Relaxed structures from a DFT study of CH3CN adsorbed on Co/Si-terminated CoSi(100)

They can include metastable forms and reference structures, such as a clean host or a free molecule. Learned potentials proposed many of the starting structures, and made any amorphous part.

A slab (C2Co48H3NSi48), relaxed in rev-vdW-DF2 with the first 48 atoms held:
102
Lattice="12.4992 0 0 -3.1248 9.3744 0 0 0 25" pbc="T T F"
Co 0 2.219 6
Co 6.25 2.219 6
Co 3.125 5.344 6
Co 9.374 5.344 6
Co 0 8.469 6
Co 6.25 8.469 6
Si 0.983 0 6.055
Si 7.232 0 6.055
Si 4.107 3.125 6.055
Si 10.357 3.125 6.055
Si 0.983 6.25 6.055
Si 7.232 6.25 6.055
Si 4.687 0.58 6.874
Si 10.937 0.58 6.874
Co 2.468 1.562 6.929
Co 8.718 1.562 6.929
Si 1.562 3.704 6.874
Si 7.812 3.704 6.874
Co -0.657 4.687 6.929
Co 5.593 4.687 6.929
Si -1.562 6.829 6.874
Si 4.687 6.829 6.874
Co 2.468 7.812 6.929
Co 8.718 7.812 6.929
Co 4.687 2.468 8.21
Co 10.937 2.468 8.21
Co 1.562 5.593 8.21
Co 7.812 5.593 8.21
Co -1.562 8.718 8.21
Co 4.687 8.718 8.21
Si 0.58 1.562 8.264
Si 6.829 1.562 8.264
Si 3.704 4.687 8.264
Si 9.954 4.687 8.264
Si 0.58 7.812 8.264
Si 6.829 7.812 8.264
Co 5.344 0 9.139
Co 11.594 0 9.139
Si 3.125 0.983 9.084
Si 9.374 0.983 9.084
Co 2.219 3.125 9.139
Co 8.469 3.125 9.139
Si 0 4.107 9.084
Si 6.25 4.107 9.084
Co -0.906 6.25 9.139
Co 5.344 6.25 9.139
Si 3.125 7.232 9.084
Si 9.374 7.232 9.084
Co 0.012 2.213 10.427
Co 6.265 2.233 10.437
Co 3.132 5.334 10.423
Co 9.392 5.341 10.416
Co 0.011 8.469 10.429
Co 6.261 8.462 10.424
Si 0.983 0 10.495
Si 7.234 0 10.491
Si 4.116 3.123 10.498
Si 10.359 3.122 10.493
Si 7.228 6.246 10.492
Si 0.98 6.251 10.491
Si 4.693 0.579 11.31
Si 10.944 0.563 11.304
Co 2.49 1.541 11.314
Co 8.737 1.525 11.312
Si 1.559 3.692 11.302
Si 7.839 3.69 11.291
Co -0.638 4.661 11.311
Si -1.558 6.819 11.303
Si 4.693 6.829 11.299
Co 2.478 7.797 11.297
Co 8.731 7.779 11.311
Co 5.603 4.684 11.384
Co 4.747 2.495 12.636
Co 10.983 2.483 12.607
Co 1.603 5.628 12.615
Co 7.852 5.591 12.589
Co -1.526 8.738 12.613
Co 4.73 8.721 12.614
Si 3.689 4.653 12.746
Si 0.607 1.542 12.842
Si 9.985 4.676 12.848
Si 0.601 7.809 12.844
Si 6.852 7.783 12.834
Si 6.875 1.528 12.869
Co 2.202 3.076 13.414
Co 8.489 3.066 13.391
Co -0.912 6.199 13.406
Si 3.175 7.221 13.45
Co 2.205 9.33 13.426
Co 8.456 9.309 13.411
Si 9.474 0.935 13.473
Si 3.217 0.956 13.479
Si 6.392 3.983 13.539
Si 0.093 4.072 13.476
Co 5.319 6.205 13.508
Si 9.463 7.181 13.47
N 5.794 4.905 15.025
C 5.406 6.036 15.381
C 5.177 6.73 16.661
H 4.111 6.99 16.745
H 5.735 7.679 16.659
H 5.482 6.112 17.517

A slab (C2Co48H3NSi48), relaxed in rev-vdW-DF2 with the first 48 atoms held:
102
Lattice="12.4992 0 0 -3.1248 9.3744 0 0 0 25" pbc="T T F"
Co 0 2.219 6
Co 6.25 2.219 6
Co 3.125 5.344 6
Co 9.374 5.344 6
Co 0 8.469 6
Co 6.25 8.469 6
Si 0.983 0 6.055
Si 7.232 0 6.055
Si 4.107 3.125 6.055
Si 10.357 3.125 6.055
Si 0.983 6.25 6.055
Si 7.232 6.25 6.055
Si 4.687 0.58 6.874
Si 10.937 0.58 6.874
Co 2.468 1.562 6.929
Co 8.718 1.562 6.929
Si 1.562 3.704 6.874
Si 7.812 3.704 6.874
Co -0.657 4.687 6.929
Co 5.593 4.687 6.929
Si -1.562 6.829 6.874
Si 4.687 6.829 6.874
Co 2.468 7.812 6.929
Co 8.718 7.812 6.929
Co 4.687 2.468 8.21
Co 10.937 2.468 8.21
Co 1.562 5.593 8.21
Co 7.812 5.593 8.21
Co -1.562 8.718 8.21
Co 4.687 8.718 8.21
Si 0.58 1.562 8.264
Si 6.829 1.562 8.264
Si 3.704 4.687 8.264
Si 9.954 4.687 8.264
Si 0.58 7.812 8.264
Si 6.829 7.812 8.264
Co 5.344 0 9.139
Co 11.594 0 9.139
Si 3.125 0.983 9.084
Si 9.374 0.983 9.084
Co 2.219 3.125 9.139
Co 8.469 3.125 9.139
Si 0 4.107 9.084
Si 6.25 4.107 9.084
Co -0.906 6.25 9.139
Co 5.344 6.25 9.139
Si 3.125 7.232 9.084
Si 9.374 7.232 9.084
Co 0.012 2.213 10.424
Co 6.26 2.216 10.427
Co 3.137 5.34 10.427
Co 9.387 5.356 10.43
Co 0.018 8.463 10.422
Co 6.262 8.464 10.425
Si 0.987 -0.001 10.485
Si 4.108 3.123 10.493
Si 10.358 3.125 10.484
Si 0.986 6.247 10.494
Si 7.234 6.254 10.5
Si 4.108 9.369 10.492
Si 4.694 0.568 11.305
Si 10.95 0.567 11.319
Co 2.489 1.533 11.305
Co 8.727 1.54 11.298
Si 1.568 3.691 11.303
Si 7.815 3.698 11.305
Co -0.641 4.656 11.308
Co 5.609 4.662 11.315
Si -1.543 6.817 11.299
Si 4.695 6.819 11.306
Co 2.491 7.785 11.315
Co 8.724 7.815 11.352
Co 4.728 2.487 12.612
Co 10.972 2.477 12.595
Co 1.606 5.607 12.611
Co 7.857 5.61 12.618
Co -1.505 8.732 12.592
Co 4.744 8.742 12.619
Si 0.598 1.526 12.806
Si 6.852 1.55 12.836
Si 3.727 4.661 12.845
Si 9.991 4.658 12.845
Si 0.615 7.792 12.845
Si 6.857 7.783 12.848
Si 9.441 0.961 13.442
Co 2.197 3.06 13.409
Co 8.46 3.074 13.415
Co -0.9 6.19 13.403
Co 5.333 6.196 13.413
Co 2.214 9.322 13.411
Si 3.217 0.942 13.475
Si 0.091 4.055 13.474
Si 6.343 4.069 13.481
Si 3.223 7.195 13.479
Si 9.498 7.161 13.463
Co 8.49 9.268 13.545
N 11.798 0.178 15.36
C 11.983 0.446 16.477
C -0.265 0.814 17.853
H 0.626 1.457 17.912
H 11.377 1.366 18.265
H 9.282 9.294 18.468

A slab (C2Co48H3NSi48), relaxed in rev-vdW-DF2 with the first 48 atoms held:
102
Lattice="12.4992 0 0 -3.1248 9.3744 0 0 0 25" pbc="T T F"
Co 0 2.219 6
Co 6.25 2.219 6
Co 3.125 5.344 6
Co 9.374 5.344 6
Co 0 8.469 6
Co 6.25 8.469 6
Si 0.983 0 6.055
Si 7.232 0 6.055
Si 4.107 3.125 6.055
Si 10.357 3.125 6.055
Si 0.983 6.25 6.055
Si 7.232 6.25 6.055
Si 4.687 0.58 6.874
Si 10.937 0.58 6.874
Co 2.468 1.562 6.929
Co 8.718 1.562 6.929
Si 1.562 3.704 6.874
Si 7.812 3.704 6.874
Co -0.657 4.687 6.929
Co 5.593 4.687 6.929
Si -1.562 6.829 6.874
Si 4.687 6.829 6.874
Co 2.468 7.812 6.929
Co 8.718 7.812 6.929
Co 4.687 2.468 8.21
Co 10.937 2.468 8.21
Co 1.562 5.593 8.21
Co 7.812 5.593 8.21
Co -1.562 8.718 8.21
Co 4.687 8.718 8.21
Si 0.58 1.562 8.264
Si 6.829 1.562 8.264
Si 3.704 4.687 8.264
Si 9.954 4.687 8.264
Si 0.58 7.812 8.264
Si 6.829 7.812 8.264
Co 5.344 0 9.139
Co 11.594 0 9.139
Si 3.125 0.983 9.084
Si 9.374 0.983 9.084
Co 2.219 3.125 9.139
Co 8.469 3.125 9.139
Si 0 4.107 9.084
Si 6.25 4.107 9.084
Co -0.906 6.25 9.139
Co 5.344 6.25 9.139
Si 3.125 7.232 9.084
Si 9.374 7.232 9.084
Co 0.011 2.212 10.421
Co 6.257 2.215 10.42
Co 3.14 5.346 10.423
Co 9.399 5.353 10.434
Co -0.009 8.464 10.441
Co 6.261 8.463 10.424
Si 4.107 3.128 10.49
Si 10.359 3.125 10.476
Si 0.982 6.253 10.496
Si 7.238 6.256 10.489
Si -2.152 9.352 10.535
Si 4.106 9.373 10.489
Si 4.691 0.572 11.295
Si 10.934 0.57 11.298
Co 2.474 1.524 11.322
Co 8.731 1.538 11.3
Si 1.576 3.709 11.283
Si 7.816 3.686 11.299
Co -0.631 4.653 11.295
Co 5.612 4.666 11.307
Si 4.696 6.822 11.301
Si -1.543 6.851 11.315
Co 2.48 7.788 11.309
Co 8.747 7.793 11.377
Co 4.744 2.5 12.601
Co 10.969 2.488 12.594
Co 1.626 5.619 12.61
Co 7.842 5.588 12.589
Co 4.731 8.746 12.603
Si 0.586 1.645 12.79
Si 6.862 1.552 12.835
Si 9.998 4.622 12.822
Si 6.847 7.827 12.809
Co -1.536 8.764 12.817
Si 3.756 4.687 12.856
Si 0.616 7.795 12.86
Si 3.259 0.966 13.449
Co 2.229 3.09 13.377
Co 8.451 3.071 13.418
Co -0.887 6.176 13.374
Co 5.353 6.211 13.402
Co 2.222 9.329 13.393
Co 11.598 0.045 13.471
Si 9.447 0.96 13.481
Si 0.116 4.074 13.461
Si 6.337 4.078 13.475
Si 9.449 6.944 13.486
Si 3.232 7.202 13.473
C -2.428 8.979 14.624
N 9.086 8.071 14.813
H 1.601 1.328 15.607
C 1.249 0.308 15.833
H -1.018 9.111 16.229
H 0.472 0.346 16.612

A slab (C2Co48H3NSi48), relaxed in rev-vdW-DF2 with the first 48 atoms held:
102
Lattice="12.4992 0 0 -3.1248 9.3744 0 0 0 25" pbc="T T F"
Co 0 2.219 6
Co 6.25 2.219 6
Co 3.125 5.344 6
Co 9.374 5.344 6
Co 0 8.469 6
Co 6.25 8.469 6
Si 0.983 0 6.055
Si 7.232 0 6.055
Si 4.107 3.125 6.055
Si 10.357 3.125 6.055
Si 0.983 6.25 6.055
Si 7.232 6.25 6.055
Si 4.687 0.58 6.874
Si 10.937 0.58 6.874
Co 2.468 1.562 6.929
Co 8.718 1.562 6.929
Si 1.562 3.704 6.874
Si 7.812 3.704 6.874
Co -0.657 4.687 6.929
Co 5.593 4.687 6.929
Si -1.562 6.829 6.874
Si 4.687 6.829 6.874
Co 2.468 7.812 6.929
Co 8.718 7.812 6.929
Co 4.687 2.468 8.21
Co 10.937 2.468 8.21
Co 1.562 5.593 8.21
Co 7.812 5.593 8.21
Co -1.562 8.718 8.21
Co 4.687 8.718 8.21
Si 0.58 1.562 8.264
Si 6.829 1.562 8.264
Si 3.704 4.687 8.264
Si 9.954 4.687 8.264
Si 0.58 7.812 8.264
Si 6.829 7.812 8.264
Co 5.344 0 9.139
Co 11.594 0 9.139
Si 3.125 0.983 9.084
Si 9.374 0.983 9.084
Co 2.219 3.125 9.139
Co 8.469 3.125 9.139
Si 0 4.107 9.084
Si 6.25 4.107 9.084
Co -0.906 6.25 9.139
Co 5.344 6.25 9.139
Si 3.125 7.232 9.084
Si 9.374 7.232 9.084
Co 0.005 2.217 10.42
Co 6.265 2.204 10.441
Co 3.144 5.339 10.421
Co 9.389 5.348 10.42
Co 0.006 8.465 10.417
Co 6.259 8.481 10.426
Si 0.981 0.005 10.485
Si 7.236 0.002 10.53
Si 4.114 3.122 10.479
Si 10.351 3.118 10.502
Si 0.985 6.25 10.485
Si 7.233 6.27 10.487
Si 4.689 0.542 11.335
Si 10.936 0.573 11.308
Co 2.485 1.536 11.301
Si 1.569 3.686 11.295
Si 7.824 3.737 11.271
Co -0.641 4.662 11.304
Co 5.614 4.672 11.286
Si -1.549 6.824 11.295
Si 4.696 6.82 11.298
Co 2.491 7.784 11.314
Co 8.745 7.794 11.296
Co 8.722 1.537 11.397
Co 4.709 2.478 12.589
Co 11 2.502 12.617
Co 1.595 5.585 12.588
Co 7.865 5.665 12.6
Co -1.516 8.745 12.597
Co 4.772 8.66 12.671
Si 0.62 1.559 12.827
Si 6.839 1.742 12.847
Si 3.749 4.648 12.845
Si 10.011 4.725 12.832
Si 0.602 7.796 12.804
Si 6.901 7.8 12.862
Co 8.492 3.211 13.34
Co 2.221 3.071 13.403
Co -0.892 6.211 13.402
Co 5.332 6.188 13.395
Co 8.502 9.332 13.39
Si 3.2 0.941 13.472
Si 0.095 4.066 13.471
Si 6.345 4.12 13.475
Si 3.177 7.083 13.452
Si 9.485 7.212 13.468
Co 2.153 9.258 13.49
Si 9.555 1.016 13.593
N 6.941 0.483 14.145
C 8.177 0.149 14.585
H 6.196 8.254 15.905
C 5.225 8.767 15.868
H 4.416 8.035 16.016
H 8.316 0.112 16.706

A slab (C2Co48H3NSi48), relaxed in rev-vdW-DF2 with the first 48 atoms held:
102
Lattice="12.4992 0 0 -3.1248 9.3744 0 0 0 25" pbc="T T F"
Co 0 2.219 6
Co 6.25 2.219 6
Co 3.125 5.344 6
Co 9.374 5.344 6
Co 0 8.469 6
Co 6.25 8.469 6
Si 0.983 0 6.055
Si 7.232 0 6.055
Si 4.107 3.125 6.055
Si 10.357 3.125 6.055
Si 0.983 6.25 6.055
Si 7.232 6.25 6.055
Si 4.687 0.58 6.874
Si 10.937 0.58 6.874
Co 2.468 1.562 6.929
Co 8.718 1.562 6.929
Si 1.562 3.704 6.874
Si 7.812 3.704 6.874
Co -0.657 4.687 6.929
Co 5.593 4.687 6.929
Si -1.562 6.829 6.874
Si 4.687 6.829 6.874
Co 2.468 7.812 6.929
Co 8.718 7.812 6.929
Co 4.687 2.468 8.21
Co 10.937 2.468 8.21
Co 1.562 5.593 8.21
Co 7.812 5.593 8.21
Co -1.562 8.718 8.21
Co 4.687 8.718 8.21
Si 0.58 1.562 8.264
Si 6.829 1.562 8.264
Si 3.704 4.687 8.264
Si 9.954 4.687 8.264
Si 0.58 7.812 8.264
Si 6.829 7.812 8.264
Co 5.344 0 9.139
Co 11.594 0 9.139
Si 3.125 0.983 9.084
Si 9.374 0.983 9.084
Co 2.219 3.125 9.139
Co 8.469 3.125 9.139
Si 0 4.107 9.084
Si 6.25 4.107 9.084
Co -0.906 6.25 9.139
Co 5.344 6.25 9.139
Si 3.125 7.232 9.084
Si 9.374 7.232 9.084
Co 0.012 2.216 10.43
Co 6.254 2.208 10.416
Co 3.137 5.342 10.43
Co 9.386 5.337 10.423
Co 0.01 8.466 10.427
Co 6.265 8.48 10.427
Si 0.986 0.003 10.497
Si 4.106 3.123 10.504
Si 10.36 3.128 10.486
Si 0.982 6.25 10.495
Si 7.232 6.25 10.48
Si 4.113 9.369 10.489
Si 4.687 0.575 11.304
Si 10.954 0.57 11.303
Co 2.5 1.54 11.317
Co 8.728 1.562 11.346
Si 1.567 3.696 11.307
Si 7.804 3.689 11.306
Co -0.642 4.662 11.311
Co 5.599 4.665 11.306
Si -1.56 6.819 11.301
Si 4.692 6.823 11.301
Co 2.484 7.79 11.312
Co 8.731 7.785 11.299
Co 4.77 2.521 12.649
Co 10.97 2.487 12.609
Co 1.601 5.616 12.615
Co 7.827 5.579 12.578
Co -1.52 8.732 12.613
Co 4.741 8.729 12.615
Si 6.843 1.506 12.746
Si 0.613 1.548 12.844
Si 9.97 4.647 12.824
Si 3.723 4.69 12.871
Si 0.603 7.792 12.851
Si 6.881 7.78 12.858
Co 2.209 3.076 13.412
Co -0.937 6.192 13.41
Co 5.336 6.218 13.415
Co 2.204 9.328 13.412
Co 8.478 9.316 13.399
Si 9.506 0.893 13.491
Si 3.227 0.956 13.476
Co 8.531 2.979 13.549
Si 0.09 4.072 13.476
Si 3.211 7.2 13.474
Si 9.448 7.174 13.459
Si 6.253 4.119 13.556
N 7.237 3.565 15.014
C 8.4 3.309 15.388
H 9.963 4.042 16.579
C 9.139 3.314 16.662
H 9.604 2.331 16.824
H 8.491 3.579 17.509
